Relaxed structures: amorphous Hf73Y19Ti8 oxide

A learned potential made each cell by melting and quenching, and DFT then relaxed it at 0 K.

A cell of the glass, with its volume free (Hf25O65Ti3Y6), relaxed in r2SCAN+rVV10:
99
Lattice="10.7277 0 0 0 10.7277 0 0 0 10.7277" pbc="T T T"
O 2.376 4.427 0.195
O 5.831 6.431 0.356
O 2.799 7.211 0.427
Hf 8.633 9.918 0.455
O 4.01 0.946 0.564
O 5.244 9.078 0.744
O 10.469 9.26 0.79
Hf 9.453 3.097 0.865
O 9.442 0.945 1.264
O 7.917 4.722 1.397
Hf 1.406 5.858 1.396
O 0.848 2.401 1.467
O 10.467 4.69 1.612
Hf 5.642 0.305 1.741
Hf 0.804 0.366 1.705
Y 3.357 2.84 1.671
Hf 3.775 8.178 1.896
O 2.025 9.327 1.874
Hf 6.216 5.673 2.161
O 7.489 10.092 2.343
O 6.989 1.861 2.498
O 4.915 4.147 2.542
O 10.539 7.026 2.558
O 2.198 4.429 2.84
O 7.545 7.065 2.798
O 2.336 7.008 2.91
Ti 8.53 1.004 3.043
O 9.439 2.646 2.952
Hf 9.068 5.689 2.993
O 4.625 9.759 3.043
O 2.2 1.165 3.054
O 4.85 6.936 3.087
O 4.662 1.548 3.191
O 10.488 10.402 3.377
Hf 0.683 3.159 3.452
Hf 0.886 8.389 3.567
Hf 5.939 3.03 3.946
O 7.216 4.639 3.945
Y 6.314 8.514 3.931
O 10.281 4.637 4.202
Hf 3.584 0.182 4.52
Y 3.159 5.638 4.526
O 2.313 9.354 4.725
O 8.482 0.934 4.865
O 0.562 1.833 4.955
O 8.959 6.528 5.103
O 1.303 6.83 5.243
O 4.837 4.266 5.344
O 10.56 8.831 5.297
O 1.666 4.109 5.402
O 7.635 9.24 5.36
Hf 10.257 0.177 5.491
O 6.008 1.965 5.648
O 5.762 7.163 5.697
O 4.962 9.86 5.71
O 3.324 1.68 5.915
Hf 10.676 5.342 6.027
Y 7.062 5.396 6.124
Hf 8.886 8.137 6.337
Y 6.892 0.179 6.647
Hf 1.595 2.438 6.586
O 8.933 4.321 6.641
Hf 1.423 8.462 6.683
O 1.238 10.575 6.791
O 3.227 7.77 6.909
Hf 4.792 2.987 6.988
Ti 4.999 8.145 7.023
O 9.318 10.045 7.146
O 10.335 1.751 7.292
O 10.56 7.009 7.363
O 0.508 4.212 7.722
O 7.968 7.077 7.739
O 3.077 3.694 7.8
O 6.22 4.157 7.786
O 7.586 1.796 7.998
O 6.046 9.369 8.162
Hf 9.134 3.162 8.258
O 4.949 1.328 8.388
O 5.304 6.941 8.476
Hf 0.112 0.216 8.613
O 1.908 1.694 8.638
O 0.627 8.908 8.659
Hf 9.498 6.924 9.185
Hf 1.641 3.671 9.272
O 8.902 5.109 9.335
Hf 3.389 0.47 9.487
O 3.291 9.284 9.454
O 9.18 0.118 9.58
Ti 6.517 1.819 9.594
O 10.551 2.885 9.835
Y 6.642 4.855 9.808
Hf 6.027 8.198 9.815
O 8.002 2.922 10.119
O 8.068 8.131 10.22
O 1.408 0.091 10.4
O 5.474 3.089 10.409
O 0.403 6.774 10.432
Hf 1.49 8.636 10.466
O 6.743 0.354 10.686

A cell of the glass, with its volume free (Hf25O65Ti3Y6), relaxed in r2SCAN+rVV10:
99
Lattice="10.6811 0 0 0 10.6811 0 0 0 10.6811" pbc="T T T"
O 9.843 10.327 0.308
Hf 9.721 5.666 0.443
O 7.043 0.007 0.546
O 1.705 0.704 0.497
Y 7.254 2.716 0.539
O 0.131 3.686 0.501
Hf 8.452 8.893 0.503
O 4.622 10.542 0.569
O 2.577 3.303 0.718
O 6.167 8.128 0.699
Hf 3.765 1.691 1.108
Hf 10.378 1.558 1.176
O 4.715 5.835 1.217
Hf 1.101 9.359 1.314
O 8.24 6.781 1.501
O 10.305 7.974 1.512
O 2.044 5.977 1.703
Ti 5.946 9.669 1.705
O 5.532 2.141 2.034
O 2.793 8.819 2.136
Hf 1.451 4.168 2.158
Hf 6.404 6.338 2.199
O 8.715 1.884 2.268
O 7.317 4.285 2.266
O 10.216 5.253 2.383
O 7.806 9.258 2.422
O 0.191 0.081 2.625
O 3.008 1.309 2.892
Hf 3.561 6.075 2.944
O 0.44 2.586 3.027
O 5.011 7.646 3.088
Hf 9.326 7.115 3.317
O 5.314 10.23 3.375
Hf 6.097 3.188 3.583
O 2.827 4.253 3.711
Y 8.792 0.006 3.813
Y 9.217 3.757 3.753
O 5.343 5.118 3.758
O 7.426 6.716 4.02
Hf 3.674 8.979 4.025
Hf 1.47 1.024 4.067
O 9.886 8.707 4.33
O 2.684 7.128 4.438
O 7.217 1.547 4.527
O 1.812 9.738 4.511
O 9.823 5.809 4.737
Ti 5.802 0.293 5.042
O 4.934 2.32 4.992
O 7.338 4.056 5.121
O 7.247 9.722 5.229
O 10.487 0.529 5.419
O 4.027 10.534 5.474
O 10.206 3.391 5.623
Hf 6.421 5.785 5.578
O 1.948 2.093 5.768
Hf 3.423 3.473 5.774
O 4.468 8.114 5.862
Hf 0.366 9.241 5.889
O 4.531 5.333 6.196
O 2.033 4.867 6.428
Hf 0 5.223 6.432
Hf 3.007 6.693 6.429
O 0.939 7.269 6.598
Y 6.847 2.461 6.827
Hf 0.226 2.078 7.036
O 7.045 7.135 6.991
O 6.018 0.181 7.056
O 9.431 8.95 7.138
Hf 7.412 9.091 7.136
O 8.848 1.733 7.322
Hf 3.993 9.529 7.297
O 1.889 9.812 7.317
O 4.477 2.964 7.416
O 6.743 4.49 7.614
O 9.418 6.067 7.67
O 0.121 3.857 8.045
O 3.258 7.706 8.151
O 10.616 0.466 8.426
O 5.56 8.931 8.607
O 1.799 2.185 8.685
Hf 7.703 5.933 8.684
Y 0.141 7.732 8.674
O 3.828 0.239 8.833
Hf 4.914 4.157 8.925
Ti 8.851 0.86 8.971
O 6.981 1.724 9.035
O 7.856 9.91 9.042
Hf 1.825 0.196 9.163
O 3.184 5.045 9.206
O 5.78 5.992 9.405
Hf 5.822 0.108 9.469
Hf 1.472 4.008 9.579
O 0.567 5.914 9.832
O 8.872 7.377 9.821
O 1.466 8.98 10.04
Y 4.272 7.257 10.122
O 8.224 4.686 10.22
O 9.172 2.029 10.298
O 5.041 2.758 10.323

A cell of the glass, with its volume free (Hf25O66Ti2Y8), relaxed in r2SCAN+rVV10:
101
Lattice="10.7643 0 0 0 10.7643 0 0 0 10.7643" pbc="T T T"
O 6.197 9.335 0.068
O 8.958 2.376 0.186
O 3.594 9.065 0.32
Hf 10.334 4.089 0.372
Hf 4.699 0.114 0.46
O 3.949 6.058 0.53
O 9.873 6.242 0.683
O 6.679 4.111 0.852
Hf 9.919 0.604 0.99
O 0.593 2.11 1.002
O 0.259 9.609 0.989
O 7.911 0.293 1.182
O 1.488 7.31 1.305
O 5.667 1.7 1.384
O 8.579 8.307 1.516
Hf 7.594 2.444 1.778
Hf 2.496 5.541 1.843
Y 7.626 5.936 1.832
O 5.955 7.563 1.958
Hf 10.446 7.877 2.03
Hf 7.027 9.426 1.98
O 3.132 3.663 2.217
O 9 4.108 2.221
O 5.079 10.067 2.355
O 0.702 4.726 2.574
O 3.056 1.111 2.77
O 9.297 1.445 2.873
Hf 4.589 2.483 2.867
Y 1.28 2.471 3.117
O 6.614 2.831 3.495
O 3.312 6.233 3.55
O 9.196 6.739 3.544
O 6.484 5.351 3.646
O 10.432 8.859 3.795
O 2.132 9.021 3.832
Hf 3.692 10.209 3.802
Hf 10.007 4.907 3.972
Y 5.282 7.081 3.975
O 7.382 9.664 4.027
O 0.617 0.7 4.343
O 4.89 1.031 4.551
O 4.362 3.578 4.591
O 10.371 3.11 4.699
Hf 8.762 8.45 4.902
Ti 0.923 9.8 4.944
Hf 9.419 1.337 5.005
O 4.943 9.115 4.981
Hf 6.333 3.991 5.14
O 2.065 3.11 5.392
Y 3.002 5.188 5.441
O 0.583 5.587 5.437
O 7.499 1.441 5.51
O 8.387 4.605 5.587
O 7.272 7.122 5.583
Hf 6.26 10.652 5.645
O 2.745 0.012 5.705
O 9.61 10.167 5.774
Hf 3.611 1.973 5.97
O 5.161 5.678 5.951
O 9.604 7.7 6.572
Ti 8.548 6.088 6.676
O 3.539 7.63 6.72
O 1.187 9.085 6.723
O 5.237 2.924 6.788
Y 0.448 3.704 6.897
O 6.795 9.142 6.913
O 9.904 1.942 7.013
O 4.83 0.305 7.205
Hf 5.598 7.251 7.196
Y 0.977 6.975 7.405
Hf 3.239 9.546 7.354
O 2.215 5.035 7.628
O 2.866 2.126 7.87
O 9.961 5.655 7.921
O 7.342 6.101 8.02
Y 9.939 9.751 8.022
O 8.135 0.39 8.223
O 4.962 8.729 8.649
Hf 4.909 2.119 8.671
Hf 8.917 2.141 8.847
O 7.008 2.952 8.757
O 5.034 6.214 8.937
Hf 6.778 9.85 8.856
O 2.075 10.086 8.971
O 8.319 8.608 9.135
O 0.016 3.174 9.173
O 2.481 7.202 9.249
O 0.015 7.962 9.267
Hf 3.108 5.266 9.439
Y 1.557 1.557 9.603
O 4.607 3.857 9.587
Hf 9.046 6.753 9.62
O 10.266 0.524 9.681
O 5.882 0.704 9.686
Hf 6.559 4.7 9.712
O 8.719 4.678 9.925
O 3.537 1.413 10.339
Hf 1.709 8.61 10.437
O 7.034 6.623 10.519
Hf 5.089 7.591 10.611
O 1.617 4.71 10.716

A cell of the glass, with its volume free (Hf25O65Ti3Y6), relaxed in r2SCAN+rVV10:
99
Lattice="10.7409 0 0 0 10.7409 0 0 0 10.7409" pbc="T T T"
Hf 9.436 5.527 0.103
O 4.498 5.473 0.206
O 8.09 10.372 0.313
Hf 0.806 0.057 0.505
Ti 9.371 2.469 0.612
Hf 6.356 1.121 0.82
O 7.426 4.801 0.753
O 5.156 10.159 0.819
Hf 9.088 8.646 0.895
O 2.515 6.731 1.268
O 6.064 7.348 1.318
O 2.327 9.458 1.267
O 2.333 1.177 1.416
Hf 3.519 2.768 1.455
O 9.764 4.106 1.596
O 10.223 6.981 1.613
O 10.443 1.442 1.691
O 7.966 2.137 1.809
O 10.649 9.653 2.038
Hf 4.482 6.293 2.082
O 5.422 2.355 2.216
Hf 1.25 7.908 2.211
O 3.023 4.459 2.464
Hf 5.935 9.045 2.544
Hf 7.407 4.032 2.684
O 4.14 8.176 2.718
O 8.15 8.833 2.711
O 6.7 0.262 2.859
Y 8.997 0.318 3.003
O 5.736 4.997 2.979
Hf 2.641 10.647 3.1
O 3.377 1.928 3.605
O 8.147 5.791 3.577
O 1.252 6.369 3.633
Y 10.276 4.853 3.655
O 4.456 10.271 3.827
O 1.903 8.825 3.958
O 8.919 3.267 4.1
Ti 2.625 5.108 4.108
O 4.052 6.214 4.15
Hf 5.374 1.382 4.153
O 6.318 8.049 4.324
O 1.411 0.63 4.521
O 6.458 3.124 4.539
Hf 8.313 7.635 4.487
O 1.326 3.925 4.918
O 9.94 9 4.87
O 9.254 0.872 5.052
Y 4.059 8.222 5.085
O 9.955 6.39 5.226
Y 5.711 5.162 5.278
O 3.667 4.129 5.538
Hf 0.754 7.729 5.48
Hf 2.435 2.174 5.562
O 6.656 0.887 5.718
Hf 8.044 2.39 5.714
O 2.382 6.609 5.926
O 4.163 1.235 5.984
Hf 0.026 10.733 5.986
O 7.908 7.508 6.522
O 5.062 9.5 6.548
O 5.202 6.832 6.568
O 1.527 9.363 6.579
O 7.799 4.207 6.73
O 0.834 1.635 6.776
Hf 2.262 4.925 6.949
Ti 5.43 0.531 7.27
Y 9.37 5.902 7.304
O 0.403 4.502 7.483
O 0.216 7.382 7.497
Hf 6.253 8.25 7.487
O 2.765 2.953 7.647
O 8.662 1.922 7.703
O 10.09 10.183 7.845
O 5.776 2.321 7.991
O 7.087 10.181 8.08
O 3.374 5.3 8.501
Hf 0.96 8.924 8.547
Y 0.677 2.712 8.674
Hf 7.56 3.505 8.692
O 4.53 10.708 8.801
Hf 8.621 0.295 8.987
Hf 4.271 3.381 9.042
O 5.873 4.594 9.036
O 8.138 5.517 9.057
O 2.574 7.886 9.437
O 5.521 7.902 9.351
O 2.028 10.47 9.575
O 9.538 3.641 9.808
O 10.34 1.235 9.986
O 0.5 5.801 10.026
O 7.629 1.914 10.087
Hf 3.828 9.459 10.108
Hf 2.464 5.884 10.211
O 10.535 9.159 10.248
Hf 6.387 6.218 10.298
O 2.554 3.612 10.424
O 4.787 2.21 10.626
O 8.246 7.256 10.591

A cell of the glass, with its volume free (Hf25O65Ti3Y6), relaxed in r2SCAN+rVV10:
99
Lattice="10.8092 0 0 0 10.8092 0 0 0 10.8092" pbc="T T T"
Hf 3.762 1.389 0.016
O 7.038 5.114 0.159
O 10.198 10.42 0.287
O 9.985 4.919 0.397
Ti 8.678 6.194 0.448
O 1.264 8.356 0.41
O 4.452 10.34 0.362
O 1.978 0.087 0.478
O 7.788 0.261 0.715
O 5.514 2.124 0.835
O 9.158 7.979 0.784
O 4.746 4.783 0.995
O 2.631 2.578 1.197
O 8.12 2.947 1.172
O 6.601 7.308 1.152
O 10.515 2.253 1.302
Hf 3.171 9.173 1.468
Hf 2.859 4.589 1.745
O 2.825 6.7 2.01
Hf 10.553 8.956 1.957
Hf 1.261 1.314 2.072
Hf 6.321 5.402 2.135
O 8.46 5.546 2.226
Hf 6.846 1.81 2.381
Hf 9.652 3.778 2.396
O 4.736 8.861 2.642
O 3.155 0.088 2.838
O 0.975 4.356 2.794
Hf 6.703 8.481 2.845
O 1.618 9.011 2.825
O 10.643 10.756 2.943
O 10.706 7.185 3.029
O 6.841 10.629 3.128
O 6.536 3.744 3.157
O 8.737 8.879 3.364
O 8.662 1.872 3.469
O 3.572 4.299 3.603
O 6.701 6.674 3.727
Hf 1.763 7.11 3.669
O 5.361 1.656 3.947
O 1.534 1.939 3.93
Hf 4.838 10.556 3.948
Hf 8.893 0.028 4.173
Y 8.971 6.592 4.245
O 9.449 4.417 4.287
Hf 1.806 3.872 4.735
O 5.964 8.942 4.825
Y 1.69 10.548 4.809
Y 5.285 3.53 5.014
O 1.354 5.852 5.185
O 2.328 8.364 5.17
O 10.414 10.581 5.503
O 3.85 10.571 5.662
O 7.879 10.61 6.036
O 0.372 3.435 6.079
O 3.372 4.208 6.133
O 7.199 3.371 6.153
Hf 9.115 3.956 6.24
O 8.673 5.998 6.274
O 2.146 1.365 6.53
O 10.593 8.07 6.703
Hf 6.397 9.012 6.727
Y 1.817 7.236 6.922
O 9.327 2.007 7.031
O 4.867 2.375 7.055
Ti 3.815 0.919 7.152
Hf 9.576 9.919 7.241
O 8.14 8.402 7.357
Y 7.174 1.576 7.494
Hf 0.492 2.059 7.563
O 5.569 10.623 7.629
O 5.395 7.734 7.929
Hf 9.466 6.845 7.95
O 0.42 0.071 8.081
Hf 3.694 4.194 8.099
O 9.714 4.704 8.128
O 3.047 6.049 8.391
O 1.797 3.47 8.468
O 2.254 8.647 8.791
O 8.496 0.169 8.87
O 3.284 0.542 8.919
O 0.512 6.433 8.941
O 5.486 4.98 8.975
O 9.982 8.81 9.095
Y 4.446 9.413 9.185
O 10.491 2.433 9.477
O 7.309 2.59 9.513
O 8.102 6.762 9.511
O 4.33 2.904 9.608
Hf 0.314 4.405 9.57
Hf 0.871 9.884 9.747
Hf 5.999 6.832 9.846
O 6.516 8.878 9.87
Hf 2.26 6.901 10.105
Ti 5.985 3.585 10.318
Hf 8.329 9.494 10.276
O 4.109 7.64 10.583
Hf 8.975 1.661 10.653
O 1.905 5.041 10.76

A cell of the glass, with its volume free (Hf25O65Ti3Y6), relaxed in r2SCAN+rVV10:
99
Lattice="10.7285 0 0 0 10.7285 0 0 0 10.7285" pbc="T T T"
Ti 3.779 4.647 0.095
O 3.895 8.941 0.051
O 4.807 0.812 0.782
O 0.536 1.554 0.773
O 8.814 5.731 0.781
O 1.28 9.394 0.851
Hf 9.131 1.309 0.984
Ti 2.459 7.79 1.035
O 7.434 10.182 1.034
Y 2.417 0.719 1.162
O 5.061 3.592 1.155
O 7.11 2.081 1.321
O 3.495 5.985 1.342
Hf 7.836 7.418 1.29
Hf 5.389 9.593 1.438
O 1.164 4.484 1.493
O 9.398 3.239 1.608
Hf 7.611 4.165 1.67
O 6.434 5.926 1.809
Hf 10.399 5.868 2.099
O 1.282 7.274 2.302
O 9.506 7.764 2.338
O 3.911 8.314 2.408
O 9.712 0.412 2.641
Hf 5.273 2.103 2.629
O 3.175 2.319 2.689
O 6.471 8.296 2.74
Hf 4.909 6.634 2.878
O 5.338 0.079 3.146
Hf 2.119 4.085 3.246
O 8.751 5.269 3.18
Y 0.211 9.268 3.159
O 1.89 0.052 3.268
O 6.644 3.39 3.453
O 0.555 5.267 3.945
O 3.583 5.254 3.88
Y 6.675 9.697 4.546
Hf 2.909 1.106 4.635
Y 9.436 1.15 4.677
O 4.714 2.191 4.672
O 1.722 2.767 4.731
O 8.891 9.727 4.691
O 5.468 6.815 4.849
O 9.923 3.175 4.98
Hf 9.479 5.089 5.01
O 0.455 8.787 5.412
O 7.396 1.353 5.496
Hf 6.313 3.147 5.52
O 7.502 4.771 5.526
O 8.989 6.903 5.737
O 2.982 9.998 5.745
Y 3.683 5.855 6.019
Hf 6.952 6.631 6.249
O 0.229 0.921 6.32
O 5.54 10.658 6.262
O 7.272 8.571 6.351
Hf 9.351 8.737 6.384
Hf 0.579 2.993 6.475
O 2.999 1.481 6.707
O 4.974 4.292 6.767
O 2.095 4.441 6.956
O 10.32 4.829 7.042
Hf 1.721 8.961 6.96
O 2.295 7.061 7.135
Ti 4.082 0.021 7.274
O 9.326 2.445 7.407
Hf 6.943 0.81 7.529
O 6.808 2.863 7.614
O 5.338 6.788 7.561
O 8.729 10.326 7.736
O 7.712 5.651 8.018
O 10.679 7.846 7.968
O 3.526 9.201 8.128
Y 3.172 2.923 8.28
Hf 1.029 5.854 8.288
Hf 10.275 0.956 8.462
O 1.032 2.425 8.508
O 0.96 10.121 8.526
O 4.909 1.177 8.55
Hf 5.923 4.94 8.56
O 6.196 9.569 8.594
Hf 8.865 3.974 8.655
Hf 4.911 8.112 9.195
O 7.407 1.015 9.549
O 4.781 3.594 9.463
O 2.317 4.803 9.548
O 10.441 4.877 9.569
O 9.614 2.426 9.873
O 4.806 6.046 9.876
Hf 0.165 8.796 9.921
Hf 7.771 9.677 9.871
O 7.233 3.933 10.064
O 1.512 7.247 10.129
O 9.711 10.565 10.195
Hf 5.896 2.134 10.317
O 9.009 8.109 10.295
O 2.739 2.676 10.647
Hf 0.763 3.312 10.553
O 6.38 8.199 10.703
